Relaxed point defects in I2Zn5O12 (R3)

Each is one defect in a periodic cell, named by the atoms that it adds and removes. Nearby atoms may have rearranged, and its site needn't be the most stable one. Unless it was free, the lattice is the bulk crystal's, which may come from another functional.

O in place of one I atom (I7O49Zn20, charge -4, atomic moments summing to 0.9 μB), loosely relaxed in r2SCAN:
76
Lattice="-10.2631 0 0 -5.1315 -8.8881 0 -5.1315 -2.9627 8.8911" pbc="T T T"
Zn -13.906 -7.67 0.929
O -10.931 -7.44 0.92
O -8.598 -5.782 0.948
O -11.225 -4.572 0.945
O -8.702 -8.964 1.029
O -6.153 -4.475 0.99
O -3.306 -3.099 1.01
Zn -9.947 -1.953 0.954
O -5.895 -1.313 0.993
O -8.458 -0.584 1.012
O -5.552 -7.038 1.056
O -13.641 -5.745 1.084
O -8.409 -3.118 1.103
O -1.377 -1.251 1.104
Zn -6.968 -8.168 1.241
Zn -5.135 -2.965 1.703
Zn -10.253 -5.895 2.379
Zn -5.198 -5.844 2.542
Zn -7.588 -1.444 2.5
Zn -2.577 -1.632 2.582
O -6.717 -8.749 3.342
O -14.517 -7.594 3.329
O -9.594 -1.408 3.339
O -11.782 -8.811 3.39
O -9.41 -7.552 3.358
O -12.087 -5.839 3.378
O -7.002 -5.793 3.4
O -9.275 -4.35 3.392
O -4.183 -4.327 3.406
O -11.985 -3.17 3.441
O -6.776 -3.072 3.392
O -4.403 -1.471 3.402
I -15.396 -8.883 4.369
I -10.229 -8.857 4.413
I -12.818 -4.494 4.443
I -7.723 -4.414 4.422
Zn -12.784 -7.42 4.555
Zn -7.718 -7.344 4.609
Zn -10.282 -2.986 4.629
Zn -5.12 -2.959 4.85
O -16.205 -10.192 5.433
O -13.866 -8.897 5.432
O -8.674 -8.913 5.424
O -16.148 -7.54 5.433
O -13.651 -5.824 5.429
O -8.436 -3.027 5.445
O -11.032 -10.148 5.52
O -10.974 -7.527 5.49
O -8.515 -5.724 5.497
O -11.292 -4.514 5.521
O -6.213 -4.469 5.524
O -13.548 -3.175 5.572
Zn -17.892 -10.328 6.532
Zn -12.892 -10.272 6.502
Zn -15.435 -6.046 6.526
Zn -10.258 -5.929 6.664
O -5.262 -2.936 7.416
O -14.497 -10.566 7.736
O -12.177 -8.717 7.734
O -11.711 -2.887 7.72
O -9.19 -10.479 7.766
O -17.255 -8.803 7.752
O -9.256 -7.4 7.813
O -14.383 -7.332 7.758
O -6.919 -6.182 7.754
O -12.056 -6.051 7.814
O -14.857 -4.669 7.792
O -9.455 -4.308 7.784
O -6.555 -2.686 7.752
Zn -12.948 -4.312 8.149
Zn -10.35 -8.974 8.251
Zn -15.382 -8.909 8.403
Zn -7.611 -4.492 8.411
I -15.352 -11.825 8.852
I -17.95 -7.468 8.875
I -12.878 -7.39 8.878

Zn in place of one O atom (I8O47Zn21, charge +2), loosely relaxed in r2SCAN:
76
Lattice="-10.2631 0 0 -5.1315 -8.8881 0 -5.1315 -2.9627 8.8911" pbc="T T T"
I -10.327 -8.887 0.024
I -15.34 -8.819 0.006
I -2.624 -4.446 0.045
Zn -10.211 -2.976 0.386
O -11.007 -7.43 0.998
O -5.908 -7.396 0.956
O -13.701 -5.79 1.016
O -11.288 -4.533 0.996
O -8.328 -3.118 1.031
O -3.284 -3.024 1.039
O -11.078 -1.281 0.985
O -13.818 -8.943 1.061
O -8.689 -8.899 1.05
O -8.451 -5.965 1.077
O -5.979 -4.414 1.114
O -6.047 -1.263 1.092
Zn -12.806 -7.402 1.775
Zn -5.1 -2.835 1.81
Zn -10.237 -5.831 2.179
Zn -7.793 -1.551 2.212
Zn -2.446 -1.514 2.2
Zn -5.105 -5.85 2.252
Zn -7.745 -7.337 2.502
O -6.72 -8.838 3.282
O -14.52 -7.482 3.34
O -12.117 -5.897 3.333
O -9.253 -4.419 3.324
O -11.979 -3.077 3.322
O -4.396 -1.439 3.333
O -11.914 -8.806 3.434
O -9.502 -7.468 3.383
O -6.836 -5.844 3.404
O -4.196 -4.313 3.39
O -6.849 -3.049 3.497
O -9.418 -1.364 3.462
I -10.238 -8.884 4.281
I -15.425 -8.815 4.302
I -7.716 -4.515 4.333
I -12.812 -4.417 4.286
Zn -10.291 -2.949 4.497
Zn -12.769 -7.342 4.804
Zn -5.12 -3.022 4.869
O -16.118 -7.497 5.444
O -11.307 -4.442 5.414
Zn -12.917 -10.4 5.529
O -11.005 -10.177 5.523
O -16.149 -10.115 5.456
O -8.759 -9.006 5.476
O -8.529 -5.761 5.515
O -13.559 -5.684 5.502
O -8.523 -3.247 5.528
O -13.529 -3.148 5.533
O -13.933 -8.784 5.57
O -10.96 -7.674 5.63
O -6.273 -4.486 5.604
Zn -7.708 -7.44 5.956
Zn -15.323 -5.916 6.387
Zn -17.856 -10.446 6.534
Zn -10.297 -5.791 6.574
Zn -10.145 -8.933 7.182
Zn -12.858 -4.413 7.329
Zn -7.693 -4.353 7.4
Zn -15.354 -8.836 7.473
O -17.32 -8.683 7.657
O -9.224 -7.301 7.739
O -14.56 -10.579 7.773
O -9.343 -10.561 7.789
O -14.45 -7.166 7.834
O -6.87 -6.11 7.812
O -11.889 -6.005 7.766
O -14.741 -4.35 7.834
O -11.801 -2.854 7.784
O -6.63 -2.741 7.767
O -9.578 -4.333 7.879
Zn -12.891 -10.403 8.82
I -12.634 -7.363 8.865

Zn in place of one O atom (I8O47Zn21, charge +4), loosely relaxed in r2SCAN:
76
Lattice="-10.2631 0 0 -5.1315 -8.8881 0 -5.1315 -2.9627 8.8911" pbc="T T T"
I -7.72 -4.432 0.058
I -10.263 -0.147 0.081
Zn -12.8 -7.478 0.192
O -11.219 -4.655 0.935
O -8.65 -9.072 1.036
O -10.918 -7.505 0.984
O -5.85 -7.474 0.967
O -13.751 -5.821 1.007
O -8.64 -5.794 0.983
O -6.108 -4.598 1
O -3.261 -3.064 1.042
O -5.97 -1.387 0.975
O -13.798 -8.959 1.144
O -8.457 -3.075 1.055
O -11.05 -1.371 1.247
Zn -7.726 -7.456 1.654
Zn -10.334 -3.121 1.804
Zn -5.114 -2.973 1.784
Zn -7.645 -1.511 2.225
Zn -2.656 -1.569 2.336
Zn -10.229 -5.977 2.497
Zn -5.216 -5.857 2.46
Zn -12.918 -7.435 2.832
O -11.886 -8.928 3.331
O -6.929 -8.79 3.297
O -7.077 -5.891 3.346
O -12.076 -5.791 3.278
O -6.802 -3.1 3.3
O -9.402 -7.585 3.355
O -14.732 -7.48 3.4
O -9.37 -4.27 3.395
O -4.186 -4.314 3.355
O -11.93 -3.088 3.408
O -4.449 -1.493 3.44
O -9.343 -1.233 3.641
I -15.645 -8.871 4.248
I -12.844 -4.459 4.335
I -7.709 -4.385 4.308
I -10.327 -8.907 4.377
Zn -7.831 -7.324 4.844
Zn -5.149 -2.935 4.908
Zn -10.259 -3.01 5.077
O -11.035 -7.473 5.361
O -13.705 -5.781 5.411
O -16.219 -10.163 5.469
O -11.125 -10.148 5.543
O -8.821 -8.879 5.502
O -16.159 -7.621 5.511
O -8.507 -5.631 5.516
O -6.21 -4.5 5.468
O -8.356 -3.067 5.512
O -11.399 -4.551 5.56
O -13.554 -3.186 5.568
Zn -12.757 -7.319 6.125
Zn -18.036 -10.296 6.324
Zn -10.213 -6.014 6.608
Zn -15.447 -5.93 6.582
Zn -12.679 -10.525 6.814
Zn -7.713 -4.537 7.342
Zn -12.822 -4.377 7.389
O -14.284 -7.408 7.634
O -12.153 -8.728 7.719
O -9.596 -4.377 7.72
O -14.482 -10.614 7.78
O -17.336 -8.877 7.82
O -9.253 -7.36 7.8
O -12.034 -6.155 7.761
O -6.838 -6.197 7.772
O -11.767 -2.821 7.807
O -9.372 -10.699 7.856
O -14.691 -4.471 7.907
O -6.633 -3.027 7.88
Zn -10.271 -8.982 8.291
Zn -15.404 -8.937 8.265
I -7.728 -7.4 8.875
I -10.183 -3.05 8.874

Zn in place of one O atom (I8O47Zn21, charge -2), loosely relaxed in r2SCAN:
76
Lattice="-10.2631 0 0 -5.1315 -8.8881 0 -5.1315 -2.9627 8.8911" pbc="T T T"
I -12.816 -4.47 0.016
I -10.219 -8.858 0.094
O -6.083 -4.269 0.807
O -6.017 -7.578 0.896
O -8.425 -2.955 0.927
O -13.899 -8.902 1.05
O -8.455 -5.653 1.035
O -11.253 -4.559 1.033
O -11.138 -1.354 1.002
O -10.887 -7.417 1.101
O -13.623 -5.825 1.103
O -3.305 -3.193 1.148
O -6.049 -1.198 1.128
O -8.721 -8.984 1.228
Zn -5.229 -5.904 1.423
Zn -10.269 -2.968 1.738
Zn -12.745 -7.43 1.863
Zn -5.223 -2.836 1.854
Zn -7.67 -7.354 2.007
Zn -7.807 -1.368 2.28
Zn -10.175 -5.878 2.371
Zn -2.607 -1.583 2.351
O -6.426 -5.893 2.921
O -6.896 -2.901 3.241
O -9.461 -4.146 3.256
O -6.775 -8.914 3.369
O -12.148 -8.692 3.372
O -14.575 -7.635 3.374
O -9.04 -7.151 3.437
O -11.967 -5.951 3.351
O -11.751 -2.99 3.384
O -4.28 -2.112 3.396
O -9.557 -1.456 3.414
I -10.259 -8.901 4.141
I -7.744 -4.324 4.132
I -12.784 -4.406 4.171
I -15.466 -8.947 4.344
Zn -5.131 -5.983 4.271
Zn -12.799 -7.47 4.929
Zn -10.279 -2.98 4.92
Zn -7.904 -7.312 5.152
Zn -5.004 -2.874 5.167
O -10.901 -7.596 5.427
O -16.216 -7.522 5.427
O -13.754 -5.819 5.367
O -11.373 -4.544 5.447
O -5.958 -4.531 5.416
O -11.11 -10.112 5.455
O -8.782 -9.018 5.515
O -8.379 -3.067 5.472
O -16.192 -10.158 5.601
O -14.014 -8.923 5.595
O -13.411 -3.161 5.678
O -8.581 -5.631 5.771
Zn -12.813 -10.367 6.594
Zn -17.982 -10.345 6.632
Zn -10.305 -5.956 6.625
Zn -15.409 -5.852 6.899
Zn -10.273 -8.9 7.114
Zn -7.81 -4.475 7.229
Zn -12.744 -4.292 7.281
Zn -15.366 -8.983 7.469
O -12.092 -6.087 7.589
O -6.626 -2.986 7.649
O -12.147 -8.712 7.734
O -9.47 -10.576 7.789
O -17.263 -8.784 7.794
O -9.218 -7.392 7.842
O -14.427 -7.323 7.782
O -14.625 -4.335 7.838
O -14.418 -10.598 7.897
O -6.872 -6.111 7.864
O -9.619 -4.356 7.943
O -11.715 -2.761 7.859
I -12.856 -7.322 8.807
I -5.17 -3.004 8.853

Zn in place of one O atom (I8O47Zn21, charge -4), loosely relaxed in r2SCAN:
76
Lattice="-10.2631 0 0 -5.1315 -8.8881 0 -5.1315 -2.9627 8.8911" pbc="T T T"
I -10.273 -8.83 0.054
O -6.024 -7.585 0.936
O -13.615 -5.772 0.936
O -8.466 -5.734 1.041
O -11.237 -4.51 0.969
O -6.077 -4.437 0.982
O -3.298 -3.148 1.042
O -8.398 -3.029 0.987
O -11.151 -1.354 1.017
O -10.961 -7.43 1.093
O -6.058 -1.207 1.098
O -8.772 -8.987 1.167
O -13.955 -8.871 1.15
Zn -5.175 -6.03 1.742
Zn -10.255 -2.962 1.792
Zn -5.23 -2.866 1.796
Zn -12.792 -7.299 1.945
Zn -7.73 -7.471 2.035
Zn -10.162 -5.878 2.24
Zn -2.666 -1.658 2.337
Zn -7.787 -1.342 2.269
O -6.708 -6.114 3.135
O -14.298 -6.847 3.156
O -6.896 -2.85 3.239
O -9.405 -4.258 3.275
O -4.256 -2.306 3.334
O -9.546 -1.648 3.344
O -7.013 -9.015 3.351
O -12.171 -8.65 3.387
O -9.238 -7.259 3.447
O -11.815 -5.87 3.362
O -11.736 -3.053 3.376
I -15.509 -8.989 4.142
I -7.719 -4.302 4.14
I -10.298 -8.841 4.169
I -12.765 -4.447 4.183
Zn -5.165 -5.981 4.412
Zn -12.913 -7.472 4.913
Zn -10.256 -2.986 4.917
Zn -7.813 -7.311 5.08
Zn -4.974 -2.834 5.112
O -10.973 -7.59 5.438
O -16.208 -10.145 5.476
O -11.099 -10.108 5.53
O -8.809 -8.96 5.528
O -16.181 -7.482 5.542
O -11.343 -4.518 5.494
O -5.857 -4.508 5.475
O -8.388 -3.065 5.528
O -13.97 -8.984 5.576
O -13.616 -5.78 5.57
O -8.566 -5.637 5.684
O -13.387 -3.124 5.673
Zn -17.971 -10.327 6.605
Zn -12.824 -10.338 6.577
Zn -10.286 -5.96 6.58
Zn -15.378 -5.866 6.951
Zn -15.343 -8.898 7.174
Zn -10.245 -8.919 7.175
Zn -12.756 -4.375 7.225
Zn -7.828 -4.442 7.193
O -17.228 -8.75 7.72
O -6.632 -2.974 7.686
O -9.453 -10.599 7.821
O -12.109 -8.741 7.785
O -14.35 -7.33 7.807
O -9.212 -7.34 7.76
O -11.968 -6.102 7.765
O -6.871 -6.058 7.817
O -11.778 -2.778 7.837
O -14.506 -10.556 7.856
O -14.598 -4.348 7.916
O -9.651 -4.314 7.881
I -17.935 -7.404 8.836
I -12.813 -7.382 8.871
I -5.174 -3.004 8.886

Zn in place of one O atom (I8O47Zn21, charge +3, atomic moments summing to 0.8 μB), loosely relaxed in r2SCAN:
76
Lattice="-10.2631 0 0 -5.1315 -8.8881 0 -5.1315 -2.9627 8.8911" pbc="T T T"
I -10.321 -8.888 0.028
I -15.344 -8.815 0.005
I -2.629 -4.447 0.043
I -7.582 -4.339 0.044
Zn -10.282 -2.949 0.403
O -5.932 -7.388 0.949
O -10.995 -7.424 1.01
O -8.408 -5.905 0.987
O -13.721 -5.785 1.014
O -11.29 -4.543 1.002
O -3.286 -3.025 1.042
O -11.089 -1.254 1.003
O -13.827 -8.928 1.067
O -8.672 -8.872 1.055
O -6.025 -4.43 1.096
O -8.384 -3.052 1.076
O -6.038 -1.277 1.094
Zn -12.81 -7.389 1.762
Zn -5.089 -2.851 1.83
Zn -10.285 -5.84 2.219
Zn -7.775 -1.489 2.238
Zn -2.449 -1.519 2.219
Zn -5.101 -5.883 2.273
Zn -7.725 -7.391 2.493
O -6.705 -8.853 3.31
O -12.137 -5.902 3.34
O -9.257 -4.448 3.299
O -11.975 -3.085 3.329
O -4.383 -1.426 3.323
O -11.905 -8.794 3.428
O -14.515 -7.488 3.352
O -9.483 -7.452 3.374
O -6.852 -5.869 3.373
O -4.208 -4.317 3.386
O -6.841 -3.069 3.466
O -9.396 -1.367 3.487
I -10.226 -8.874 4.275
I -15.411 -8.819 4.321
I -7.718 -4.533 4.315
I -12.822 -4.418 4.289
Zn -10.296 -2.956 4.503
Zn -12.764 -7.343 4.814
Zn -5.123 -3.015 4.87
O -11.316 -4.45 5.429
Zn -12.91 -10.404 5.456
O -10.999 -10.169 5.507
O -16.134 -10.116 5.481
O -8.747 -9.004 5.467
O -16.099 -7.498 5.475
O -8.517 -5.765 5.513
O -13.564 -5.686 5.514
O -8.52 -3.254 5.498
O -13.534 -3.149 5.535
O -13.92 -8.784 5.591
O -10.947 -7.666 5.627
O -6.275 -4.487 5.578
Zn -7.698 -7.444 5.949
Zn -15.336 -5.887 6.371
Zn -17.846 -10.451 6.533
Zn -10.287 -5.797 6.564
Zn -10.105 -8.936 7.163
Zn -12.858 -4.406 7.304
Zn -15.362 -8.85 7.437
Zn -7.699 -4.355 7.38
O -17.321 -8.681 7.661
O -9.224 -7.29 7.737
O -6.613 -2.758 7.745
O -14.559 -10.58 7.781
O -9.337 -10.569 7.786
O -6.851 -6.104 7.824
O -11.915 -6.042 7.78
O -11.805 -2.862 7.802
O -14.415 -7.188 7.877
O -14.736 -4.372 7.851
O -9.579 -4.339 7.882
Zn -12.873 -10.422 8.773

Zn in place of one O atom (I8O47Zn21, charge -1, atomic moments summing to 0.9 μB), loosely relaxed in r2SCAN:
76
Lattice="-10.2631 0 0 -5.1315 -8.8881 0 -5.1315 -2.9627 8.8911" pbc="T T T"
I -12.824 -4.458 0.01
I -10.239 -8.873 0.068
O -6.083 -4.277 0.839
O -6.027 -7.567 0.945
O -8.434 -2.959 0.937
O -13.901 -8.901 1.044
O -8.447 -5.667 1.049
O -11.26 -4.562 1.025
O -11.142 -1.351 1.004
O -10.895 -7.43 1.08
O -13.659 -5.805 1.099
O -3.3 -3.172 1.13
O -6.063 -1.217 1.101
O -8.732 -9.027 1.181
Zn -5.272 -5.899 1.472
Zn -10.265 -2.98 1.741
Zn -5.197 -2.818 1.841
Zn -12.756 -7.416 1.861
Zn -7.729 -7.406 1.964
Zn -7.801 -1.369 2.281
Zn -10.166 -5.896 2.353
Zn -2.585 -1.582 2.357
O -6.535 -5.83 3.041
O -14.616 -7.602 3.347
O -11.958 -5.952 3.346
O -9.396 -4.202 3.298
O -6.875 -2.923 3.256
O -6.775 -8.905 3.377
O -12.169 -8.679 3.364
O -9.046 -7.187 3.419
O -11.704 -3.011 3.372
O -4.263 -2.101 3.39
O -9.548 -1.46 3.409
I -10.266 -8.901 4.133
I -12.763 -4.405 4.164
I -7.697 -4.315 4.184
I -15.454 -8.952 4.339
Zn -5.124 -5.992 4.3
Zn -12.782 -7.456 4.944
Zn -10.255 -2.978 4.938
Zn -7.881 -7.367 5.126
Zn -4.978 -2.834 5.178
O -10.883 -7.577 5.431
O -16.2 -7.517 5.433
O -13.766 -5.809 5.379
O -11.358 -4.548 5.449
O -6.012 -4.475 5.358
O -11.122 -10.099 5.457
O -8.788 -9.034 5.507
O -8.354 -3.072 5.49
O -16.185 -10.153 5.599
O -14.003 -8.907 5.578
O -8.472 -5.607 5.673
O -13.401 -3.164 5.671
Zn -17.986 -10.351 6.638
Zn -12.81 -10.348 6.606
Zn -10.288 -5.94 6.596
Zn -15.388 -5.892 6.94
Zn -10.273 -8.883 7.118
Zn -7.803 -4.458 7.297
Zn -12.766 -4.314 7.285
Zn -15.386 -9.003 7.472
O -12.097 -6.101 7.603
O -6.635 -2.956 7.672
O -9.485 -10.562 7.803
O -17.283 -8.78 7.792
O -12.139 -8.718 7.754
O -14.428 -7.357 7.801
O -9.209 -7.351 7.795
O -6.873 -6.105 7.842
O -14.656 -4.32 7.808
O -11.733 -2.773 7.84
O -14.431 -10.615 7.876
O -9.64 -4.375 7.89
I -12.857 -7.331 8.821
I -5.174 -2.995 8.867

Zn in place of one O atom (I8O47Zn21, charge -3, atomic moments summing to 0.9 μB), loosely relaxed in r2SCAN:
76
Lattice="-10.2631 0 0 -5.1315 -8.8881 0 -5.1315 -2.9627 8.8911" pbc="T T T"
I -0.048 -0.03 0.005
I -10.292 -8.843 0.053
O -13.602 -5.765 0.911
O -6.045 -7.565 0.959
O -11.222 -4.509 0.96
O -6.058 -4.426 0.969
O -3.276 -3.139 1.032
O -8.394 -3.032 0.993
O -11.156 -1.35 1.024
O -8.782 -9.016 1.15
O -10.972 -7.44 1.096
O -8.45 -5.746 1.054
O -6.077 -1.221 1.107
O -13.96 -8.884 1.151
Zn -5.172 -5.992 1.686
Zn -10.244 -2.966 1.787
Zn -5.185 -2.857 1.763
Zn -12.815 -7.307 1.932
Zn -7.765 -7.47 1.992
Zn -10.176 -5.886 2.251
Zn -2.636 -1.621 2.35
Zn -7.777 -1.379 2.306
O -14.395 -6.834 3.087
O -6.806 -5.906 3.232
O -6.986 -8.94 3.345
O -9.374 -4.313 3.31
O -6.86 -2.938 3.262
O -4.241 -2.264 3.317
O -12.212 -8.639 3.4
O -9.221 -7.268 3.434
O -11.853 -5.882 3.353
O -11.72 -3.053 3.372
O -9.525 -1.685 3.351
I -15.461 -8.987 4.15
I -10.313 -8.842 4.157
I -12.766 -4.431 4.17
I -7.696 -4.348 4.201
Zn -15.39 -5.968 4.427
Zn -10.233 -2.993 4.928
Zn -12.883 -7.467 4.978
Zn -7.802 -7.395 5.083
Zn -4.975 -2.805 5.082
O -10.95 -7.569 5.44
O -5.956 -4.459 5.384
O -16.201 -10.146 5.467
O -11.113 -10.1 5.517
O -8.817 -8.998 5.515
O -16.163 -7.461 5.518
O -11.352 -4.521 5.49
O -13.955 -8.985 5.605
O -13.669 -5.784 5.566
O -8.476 -5.644 5.634
O -8.376 -3.091 5.573
O -13.406 -3.134 5.668
Zn -17.972 -10.342 6.612
Zn -12.809 -10.345 6.602
Zn -10.278 -5.944 6.564
Zn -15.355 -5.91 6.986
Zn -15.339 -8.935 7.189
Zn -10.238 -8.904 7.162
Zn -12.773 -4.384 7.231
Zn -7.841 -4.421 7.28
O -17.222 -8.736 7.691
O -9.19 -7.313 7.718
O -6.635 -2.955 7.701
O -9.462 -10.582 7.838
O -12.096 -8.745 7.793
O -14.354 -7.364 7.829
O -11.988 -6.113 7.75
O -6.861 -6.041 7.801
O -11.798 -2.789 7.841
O -14.509 -10.584 7.86
O -14.631 -4.337 7.885
O -9.68 -4.349 7.878
I -17.919 -7.397 8.819
I -12.811 -7.388 8.873

Zn in place of one I atom (I7O48Zn21, charge -5), loosely relaxed in r2SCAN:
76
Lattice="-10.2631 0 0 -5.1315 -8.8881 0 -5.1315 -2.9627 8.8911" pbc="T T T"
Zn -15.395 -8.889 0.092
Zn -12.974 -7.533 0.566
Zn -7.515 -7.469 0.558
Zn -10.295 -2.777 0.559
O -11.001 -7.503 0.978
O -5.698 -7.142 1.022
O -8.521 -5.779 0.976
O -11.26 -4.494 0.98
O -1.225 -1.367 1.022
O -8.467 -0.384 1.022
O -8.727 -8.949 1.082
O -13.643 -5.743 1.082
O -6.118 -4.446 1.054
O -8.414 -3.093 1.084
O -3.354 -3.078 1.051
O -5.919 -1.364 1.054
Zn -5.13 -2.962 1.934
Zn -10.256 -5.922 2.251
Zn -5.13 -6.001 2.429
Zn -7.762 -1.447 2.427
Zn -2.498 -1.444 2.429
O -9.424 -7.545 3.329
O -12.08 -5.843 3.332
O -9.277 -4.389 3.329
O -11.813 -8.874 3.422
O -6.688 -8.759 3.425
O -14.501 -7.601 3.428
O -6.932 -5.794 3.419
O -4.22 -4.383 3.413
O -12.041 -3.106 3.421
O -6.814 -3.038 3.412
O -4.354 -1.466 3.414
O -9.592 -1.415 3.427
I -15.393 -8.889 4.424
I -10.22 -8.857 4.389
I -12.82 -4.495 4.389
I -7.742 -4.423 4.39
Zn -12.773 -7.449 4.574
Zn -7.686 -7.34 4.565
Zn -10.324 -2.988 4.566
Zn -5.128 -2.961 5.012
O -8.667 -8.864 5.411
O -13.602 -5.836 5.412
O -8.514 -3.075 5.411
O -10.971 -7.523 5.468
O -8.52 -5.743 5.465
O -11.29 -4.508 5.47
O -16.187 -10.181 5.558
O -10.961 -10.133 5.562
O -13.877 -8.93 5.558
O -16.116 -7.55 5.555
O -6.265 -4.426 5.561
O -13.556 -3.214 5.564
Zn -12.824 -10.414 6.446
Zn -15.358 -5.902 6.446
Zn -17.997 -10.349 6.451
Zn -10.263 -5.926 6.654
Zn -15.391 -8.89 7.659
O -11.971 -11.434 7.812
O -19.307 -10.576 7.817
O -14.53 -10.577 7.836
O -17.282 -8.788 7.833
O -12.114 -8.678 7.767
O -9.294 -7.41 7.82
O -14.358 -7.301 7.832
O -6.947 -6.153 7.771
O -12.029 -6.013 7.826
O -14.897 -4.657 7.814
O -9.46 -4.35 7.822
O -11.718 -2.935 7.769
Zn -10.251 -9.155 8.193
Zn -13.064 -4.312 8.184
Zn -7.47 -4.301 8.192
I -12.784 -7.359 8.888
I -7.757 -7.394 8.889
I -10.24 -3.023 8.89

Zn in place of one I atom (I7O48Zn21, charge -4, atomic moments summing to 0.9 μB), loosely relaxed in r2SCAN:
76
Lattice="-10.2631 0 0 -5.1315 -8.8881 0 -5.1315 -2.9627 8.8911" pbc="T T T"
Zn -15.391 -8.888 0.038
I -7.663 -4.403 0.003
I -2.614 -4.434 0.006
I -5.112 -0.049 0.005
Zn -12.953 -7.522 0.614
Zn -7.536 -7.467 0.552
Zn -10.285 -2.804 0.553
O -10.989 -7.506 1.004
O -5.701 -7.175 1.009
O -8.522 -5.776 0.989
O -11.262 -4.497 0.993
O -6.107 -4.473 1.042
O -3.318 -3.038 1.041
O -5.944 -1.359 1.044
O -1.179 -1.331 0.986
O -8.491 -0.37 1.016
O -8.716 -8.972 1.076
O -13.663 -5.737 1.083
O -8.402 -3.079 1.084
Zn -5.126 -2.961 1.884
Zn -10.25 -5.928 2.289
Zn -5.136 -6.012 2.432
Zn -7.767 -1.435 2.434
Zn -2.487 -1.429 2.423
O -9.417 -7.556 3.347
O -12.079 -5.835 3.341
O -9.273 -4.39 3.337
O -11.821 -8.874 3.433
O -6.692 -8.768 3.425
O -14.505 -7.593 3.432
O -6.926 -5.809 3.424
O -4.211 -4.369 3.397
O -12.034 -3.086 3.421
O -6.807 -3.051 3.401
O -4.36 -1.464 3.405
O -9.587 -1.414 3.428
I -15.392 -8.888 4.423
I -10.225 -8.867 4.399
I -12.821 -4.48 4.389
I -7.734 -4.431 4.39
Zn -12.776 -7.442 4.582
Zn -7.69 -7.353 4.578
Zn -10.314 -2.984 4.572
Zn -5.136 -2.966 4.898
O -8.671 -8.883 5.435
O -13.605 -5.821 5.417
O -8.502 -3.08 5.417
O -10.974 -7.531 5.483
O -8.512 -5.746 5.477
O -11.297 -4.491 5.478
O -16.184 -10.178 5.567
O -10.955 -10.152 5.567
O -13.881 -8.927 5.568
O -16.12 -7.558 5.567
O -6.254 -4.424 5.56
O -13.574 -3.201 5.559
Zn -12.808 -10.422 6.434
Zn -15.356 -5.886 6.437
Zn -18.012 -10.377 6.453
Zn -10.268 -5.922 6.631
Zn -15.4 -8.89 7.602
O -11.966 -11.458 7.817
O -12.139 -8.695 7.773
O -9.281 -7.394 7.825
O -14.382 -7.285 7.847
O -6.915 -6.161 7.78
O -12.025 -6.032 7.827
O -14.875 -4.628 7.822
O -9.484 -4.344 7.816
O -11.736 -2.903 7.785
O -19.356 -10.582 7.856
O -14.516 -10.568 7.853
O -17.301 -8.83 7.857
Zn -7.504 -4.322 8.14
Zn -10.269 -9.099 8.199
Zn -13.024 -4.334 8.2

I in place of one O atom (I9O47Zn20, charge +1), loosely relaxed in r2SCAN:
76
Lattice="-10.2631 0 0 -5.1315 -8.8881 0 -5.1315 -2.9627 8.8911" pbc="T T T"
I -15.393 -8.889 0.03
I -10.256 -8.857 0.002
I -12.727 -4.487 0.028
Zn -5.11 -2.991 0.36
O -6.217 -4.612 0.946
O -13.819 -8.956 1.027
O -8.639 -8.99 0.958
O -10.922 -7.471 1.044
O -5.933 -7.508 1.004
O -8.629 -5.785 1.016
O -3.15 -3.069 1.042
O -8.445 -3.04 0.978
O -11.119 -1.336 1.002
O -5.959 -1.314 1.036
O -13.612 -5.785 1.089
O -11.18 -4.589 1.054
Zn -12.747 -7.423 1.797
Zn -7.799 -7.412 1.784
Zn -10.256 -2.976 1.768
Zn -5.165 -6.088 2.093
Zn -7.635 -1.496 2.203
Zn -10.246 -5.94 2.346
Zn -2.526 -1.474 2.29
I -4.933 -3.764 3.188
O -11.852 -8.796 3.342
O -6.713 -8.761 3.34
O -14.472 -7.486 3.312
O -6.947 -3.239 3.298
O -9.466 -1.407 3.333
O -4.221 -1.223 3.336
O -9.36 -7.47 3.438
O -11.983 -5.974 3.425
O -7.108 -5.968 3.434
O -9.357 -4.373 3.424
O -11.714 -2.987 3.36
I -15.35 -8.852 4.27
I -10.239 -8.903 4.318
I -12.725 -4.389 4.284
I -7.803 -4.544 4.424
Zn -7.688 -7.475 4.899
Zn -12.818 -7.351 4.852
Zn -10.232 -2.875 4.859
O -11.075 -10.221 5.419
O -16.133 -10.082 5.499
O -13.877 -8.896 5.461
O -16.065 -7.553 5.463
O -13.584 -5.652 5.534
O -11.285 -4.455 5.493
O -8.419 -3.155 5.54
O -8.827 -8.91 5.63
O -10.999 -7.647 5.556
O -8.539 -5.786 5.607
O -6.315 -4.564 5.613
O -13.39 -3.068 5.613
Zn -5.072 -2.997 5.961
Zn -10.333 -5.958 6.377
Zn -12.843 -10.349 6.549
Zn -17.907 -10.334 6.597
Zn -15.38 -5.974 6.558
Zn -15.385 -8.931 7.323
Zn -12.796 -4.439 7.348
Zn -10.286 -8.828 7.393
Zn -7.698 -4.489 7.571
O -14.525 -10.615 7.748
O -12.209 -8.813 7.737
O -14.39 -7.315 7.737
O -14.722 -4.277 7.713
O -6.607 -2.885 7.718
O -9.467 -10.573 7.767
O -17.27 -8.813 7.791
O -6.793 -6.185 7.794
O -11.927 -6.136 7.817
O -11.769 -2.845 7.8
O -9.239 -7.271 7.928
O -9.616 -4.433 7.853
I -12.915 -7.461 8.851
